Relaxed structures from a DFT study of I in place of one Ru atom 4.2 Å below the Ru/Si-terminated CsCl-type RuSi(110) surface

They can include metastable forms, forms that only their symmetry keeps from distorting, and reference structures, such as a clean host or a free molecule. Many lattices were held, and may come from another functional. Learned potentials proposed many of the starting structures, and made any amorphous part.

A slab (1 I, 35 Ru and 36 Si atoms), relaxed in rev-vdW-DF2 with the first 24 atoms held:
72
Lattice="8.7915 0 0 -2.9305 8.2887 0 0 0 23.9" pbc="T T F"
Ru 4.396 0 5.5
Si 1.954 0.691 5.5
Ru -0.488 1.381 5.5
Si 5.861 2.072 5.5
Ru 3.419 2.763 5.5
Si 0.977 3.454 5.5
Ru -1.465 4.144 5.5
Si 4.884 4.835 5.5
Ru 2.442 5.526 5.5
Si 0 6.216 5.5
Ru -2.442 6.907 5.5
Si 3.907 7.598 5.5
Si 0 0 7.572
Ru 6.349 0.691 7.572
Si 3.907 1.381 7.572
Ru 1.465 2.072 7.572
Si -0.977 2.763 7.572
Ru 5.373 3.454 7.572
Si 2.93 4.144 7.572
Ru 0.488 4.835 7.572
Si -1.954 5.526 7.572
Ru 4.396 6.216 7.572
Si 1.954 6.907 7.572
Ru -0.489 7.598 7.572
Ru 4.402 0.003 9.629
Si 1.953 0.697 9.647
Ru 8.289 1.375 9.625
Si 5.861 2.072 9.643
Ru 3.432 2.77 9.625
Si 0.977 3.447 9.647
Ru 7.32 4.142 9.629
Si 4.882 4.834 9.645
Ru 2.446 5.528 9.636
Ru 6.345 6.905 9.636
Si 3.909 7.599 9.645
Si 0 6.216 9.664
Ru 1.465 2.072 11.648
Si 0.026 0.012 11.725
Ru 6.351 0.693 11.718
Si 3.886 1.378 11.719
Si -0.956 2.766 11.719
Ru 5.37 3.452 11.718
Si 2.904 4.132 11.725
Ru 0.473 4.832 11.69
Si -1.95 5.524 11.716
Ru 4.396 6.216 11.727
Si 1.951 6.908 11.716
Ru -0.473 7.601 11.689
Ru -0.409 1.406 13.727
Ru 3.34 2.737 13.726
Ru 2.386 5.506 13.738
Ru -2.387 6.924 13.737
Ru 4.383 0.003 13.754
Si 5.86 2.072 13.836
Ru -1.453 4.138 13.754
Si 4.88 4.829 13.816
Si 0 6.216 13.829
Si 3.91 7.603 13.815
Si 1.93 0.772 14.01
Si 1.001 3.371 14.012
Ru 4.395 6.217 15.725
Ru 6.47 0.729 15.756
Ru 5.249 3.414 15.758
Ru 0.446 4.858 15.827
Ru -0.447 7.574 15.827
Si 3.992 1.289 15.915
Si 7.727 2.855 15.914
Si 2.888 4.215 15.888
Si 6.741 5.463 15.888
Si 2.048 6.969 15.886
Si -2.888 8.218 15.885
I -0.007 6.212 18.279

A slab (1 I, 35 Ru and 36 Si atoms), relaxed in rev-vdW-DF2 with the first 24 atoms held:
72
Lattice="8.7915 0 0 -2.9305 8.2887 0 0 0 23.9" pbc="T T F"
Ru 4.396 0 5.5
Si 1.954 0.691 5.5
Ru -0.488 1.381 5.5
Si 5.861 2.072 5.5
Ru 3.419 2.763 5.5
Si 0.977 3.454 5.5
Ru -1.465 4.144 5.5
Si 4.884 4.835 5.5
Ru 2.442 5.526 5.5
Si 0 6.216 5.5
Ru -2.442 6.907 5.5
Si 3.907 7.598 5.5
Si 0 0 7.572
Ru 6.349 0.691 7.572
Si 3.907 1.381 7.572
Ru 1.465 2.072 7.572
Si -0.977 2.763 7.572
Ru 5.373 3.454 7.572
Si 2.93 4.144 7.572
Ru 0.488 4.835 7.572
Si -1.954 5.526 7.572
Ru 4.396 6.216 7.572
Si 1.954 6.907 7.572
Ru -0.489 7.598 7.572
Ru 4.404 0.005 9.633
Si 1.952 0.696 9.648
Ru 8.293 1.379 9.627
Si 5.863 2.072 9.642
Ru 3.428 2.769 9.628
Si 0.976 3.447 9.647
Ru 7.322 4.144 9.633
Si 4.883 4.835 9.641
Ru 2.44 5.528 9.637
Ru 6.347 6.906 9.633
Si 3.912 7.598 9.641
Si -0.001 6.214 9.658
Si 0.019 0.01 11.731
Ru 6.364 0.693 11.72
Si 3.893 1.375 11.721
Ru 1.462 2.073 11.663
Si -0.959 2.762 11.729
Ru 5.367 3.448 11.714
Si 2.909 4.134 11.724
Ru 0.47 4.834 11.709
Si -1.951 5.528 11.717
Ru 4.397 6.213 11.714
Si 1.951 6.902 11.712
Ru -0.477 7.606 11.688
Ru 3.348 2.735 13.732
Ru 2.413 5.503 13.736
Ru -2.399 6.909 13.729
Ru 1.461 8.273 13.737
Ru -0.398 1.402 13.764
Si 5.853 2.084 13.821
Ru 7.321 4.129 13.759
Si 4.886 4.848 13.815
Si 0.004 6.205 13.824
Si 3.888 7.595 13.808
Si 1.944 0.748 13.926
Si 0.993 3.401 13.982
Ru 6.427 0.739 15.739
Ru 4.401 6.239 15.736
Si 4.001 1.332 15.832
Ru 5.246 3.45 15.759
Ru 0.455 4.859 15.793
Ru -0.455 7.674 15.797
Si 7.715 2.874 15.915
Si 2.879 4.23 15.894
Si 5.833 8.234 15.871
Si 6.781 5.504 15.953
Si 2 6.961 15.978
I 1.442 0.484 18.125

A slab (1 I, 35 Ru and 36 Si atoms), relaxed in rev-vdW-DF2 with the first 24 atoms held:
72
Lattice="8.7915 0 0 -2.9305 8.2887 0 0 0 23.9" pbc="T T F"
Ru 4.396 0 5.5
Si 1.954 0.691 5.5
Ru -0.488 1.381 5.5
Si 5.861 2.072 5.5
Ru 3.419 2.763 5.5
Si 0.977 3.454 5.5
Ru -1.465 4.144 5.5
Si 4.884 4.835 5.5
Ru 2.442 5.526 5.5
Si 0 6.216 5.5
Ru -2.442 6.907 5.5
Si 3.907 7.598 5.5
Si 0 0 7.572
Ru 6.349 0.691 7.572
Si 3.907 1.381 7.572
Ru 1.465 2.072 7.572
Si -0.977 2.763 7.572
Ru 5.373 3.454 7.572
Si 2.93 4.144 7.572
Ru 0.488 4.835 7.572
Si -1.954 5.526 7.572
Ru 4.396 6.216 7.572
Si 1.954 6.907 7.572
Ru -0.489 7.598 7.572
Ru 4.404 0.004 9.624
Si 1.951 0.692 9.644
Ru 8.295 1.384 9.626
Si 5.872 2.071 9.637
Ru 3.424 2.768 9.622
Si 0.97 3.445 9.642
Ru 7.325 4.145 9.645
Si 4.89 4.846 9.637
Ru 2.438 5.527 9.631
Si -0.011 6.222 9.639
Ru -2.441 6.903 9.627
Si 3.914 7.6 9.641
Si 0.009 0.003 11.68
Ru 6.356 0.699 11.706
Si 3.885 1.37 11.705
Ru 1.456 2.076 11.67
Ru 5.374 3.455 11.715
Si 2.927 4.146 11.715
Ru 0.471 4.834 11.717
Ru 4.401 6.22 11.694
Si 1.966 6.922 11.706
Ru -0.485 7.597 11.681
Si -1.001 2.844 11.817
Si -1.922 5.444 11.82
Ru -0.455 1.389 13.714
Ru 3.376 2.749 13.713
Ru 2.44 5.529 13.712
Ru -2.415 6.902 13.701
Ru 1.449 8.282 13.721
Si 1.973 0.694 13.82
Si 5.889 2.123 13.773
Si 0.91 3.482 13.81
Si 4.972 4.834 13.781
Si -0.03 6.173 13.819
Si 3.897 7.591 13.796
Ru 6.352 0.714 15.71
Si 7.768 2.829 15.702
Ru 5.401 3.469 15.695
Ru 4.431 6.24 15.724
Ru 1.464 2.139 15.792
Si 3.004 4.183 15.795
Ru 0.561 4.837 15.78
Si -1.92 5.478 15.785
Ru -0.514 7.594 15.752
Si -0.01 0.038 15.914
Si 3.91 1.372 15.882
Si 1.992 6.957 15.896
I 0.663 3.355 18.214

A slab (1 I, 35 Ru and 36 Si atoms), relaxed in rev-vdW-DF2 with the first 24 atoms held:
72
Lattice="8.7915 0 0 -2.9305 8.2887 0 0 0 23.9" pbc="T T F"
Ru 4.396 0 5.5
Si 1.954 0.691 5.5
Ru -0.488 1.381 5.5
Si 5.861 2.072 5.5
Ru 3.419 2.763 5.5
Si 0.977 3.454 5.5
Ru -1.465 4.144 5.5
Si 4.884 4.835 5.5
Ru 2.442 5.526 5.5
Si 0 6.216 5.5
Ru -2.442 6.907 5.5
Si 3.907 7.598 5.5
Si 0 0 7.572
Ru 6.349 0.691 7.572
Si 3.907 1.381 7.572
Ru 1.465 2.072 7.572
Si -0.977 2.763 7.572
Ru 5.373 3.454 7.572
Si 2.93 4.144 7.572
Ru 0.488 4.835 7.572
Si -1.954 5.526 7.572
Ru 4.396 6.216 7.572
Si 1.954 6.907 7.572
Ru -0.489 7.598 7.572
Si 1.949 0.69 9.643
Ru -0.488 1.386 9.625
Si 5.871 2.069 9.642
Ru 3.419 2.763 9.631
Si 0.97 3.445 9.636
Ru -1.464 4.145 9.638
Si 4.891 4.845 9.641
Ru 2.438 5.523 9.625
Si -0.011 6.22 9.637
Ru -2.434 6.906 9.631
Si 3.91 7.598 9.645
Ru 1.458 8.288 9.621
Ru 6.345 0.693 11.671
Si 3.895 1.37 11.708
Ru 1.454 2.071 11.696
Ru 5.394 3.459 11.709
Si 2.934 4.15 11.711
Ru 0.48 4.834 11.712
Ru 4.4 6.215 11.683
Si 1.974 6.923 11.708
Ru -0.483 7.594 11.705
Si 5.854 8.284 11.683
Si 7.786 2.839 11.807
Si 6.864 5.437 11.824
Ru 4.427 0.01 13.73
Ru 8.267 1.372 13.697
Ru 3.427 2.777 13.698
Ru 2.462 5.534 13.719
Ru 6.336 6.886 13.708
Si 1.961 0.697 13.791
Si 5.888 2.136 13.809
Si 0.914 3.474 13.778
Si 4.943 4.821 13.823
Si -0.046 6.162 13.785
Si 3.898 7.581 13.823
Ru 1.435 2.074 15.699
Si -0.977 2.857 15.695
Ru 0.462 4.842 15.711
Ru -0.512 7.579 15.719
Ru 6.356 0.758 15.783
Si 3.824 1.337 15.829
Ru 5.302 3.396 15.786
Si 6.834 5.47 15.81
Ru 4.404 6.22 15.758
Si -0.003 0.013 15.915
Si 2.889 4.149 15.862
Si 1.946 6.942 15.889
I 6.076 2.153 18.23

A slab (1 I, 35 Ru and 36 Si atoms), relaxed in rev-vdW-DF2 with the first 24 atoms held:
72
Lattice="8.7915 0 0 -2.9305 8.2887 0 0 0 23.9" pbc="T T F"
Ru 4.396 0 5.5
Si 1.954 0.691 5.5
Ru -0.488 1.381 5.5
Si 5.861 2.072 5.5
Ru 3.419 2.763 5.5
Si 0.977 3.454 5.5
Ru -1.465 4.144 5.5
Si 4.884 4.835 5.5
Ru 2.442 5.526 5.5
Si 0 6.216 5.5
Ru -2.442 6.907 5.5
Si 3.907 7.598 5.5
Si 0 0 7.572
Ru 6.349 0.691 7.572
Si 3.907 1.381 7.572
Ru 1.465 2.072 7.572
Si -0.977 2.763 7.572
Ru 5.373 3.454 7.572
Si 2.93 4.144 7.572
Ru 0.488 4.835 7.572
Si -1.954 5.526 7.572
Ru 4.396 6.216 7.572
Si 1.954 6.907 7.572
Ru -0.489 7.598 7.572
Si 1.921 0.776 9.528
Si 0.033 6.132 9.529
Ru 4.399 0.001 9.647
Si 5.852 2.063 9.65
Si 4.893 4.845 9.649
Ru 6.346 6.907 9.648
Si 3.908 7.598 9.644
Ru 8.283 1.386 9.668
Ru 3.422 2.776 9.661
Si 0.977 3.454 9.71
Ru 7.323 4.131 9.661
Ru 2.462 5.522 9.668
Si 8.594 0.071 11.789
Ru 6.304 0.701 11.76
Si 3.97 1.547 11.784
Ru 1.454 2.076 11.752
Si -0.96 2.77 11.797
Ru 5.373 3.454 11.758
Si 2.914 4.138 11.797
Ru 0.5 4.832 11.751
Si 6.776 5.361 11.783
Ru 4.441 6.206 11.76
Si 2.151 6.837 11.788
I -0.489 7.599 11.877
Ru 8.291 1.39 13.833
Ru 3.403 2.768 13.835
Ru -1.448 4.141 13.835
Ru 2.455 5.519 13.833
Ru -2.409 6.923 13.817
Ru 1.432 8.275 13.817
Si 5.846 2.06 13.946
Si 4.9 4.85 13.945
Si 0.977 3.455 13.967
Si 3.907 7.599 13.953
Si 1.909 0.808 14.171
Si 0.046 6.102 14.171
Ru 6.333 0.692 15.872
Ru 5.374 3.456 15.865
Ru 4.412 6.218 15.872
Ru 1.433 2.125 15.985
Ru 0.523 4.786 15.985
Ru -0.488 7.599 15.959
Si 8.778 0.006 16.092
Si 3.903 1.399 16.098
Si -1.949 5.513 16.1
Si 1.967 6.904 16.093
Si 7.781 2.763 16.157
Si 2.966 4.147 16.158
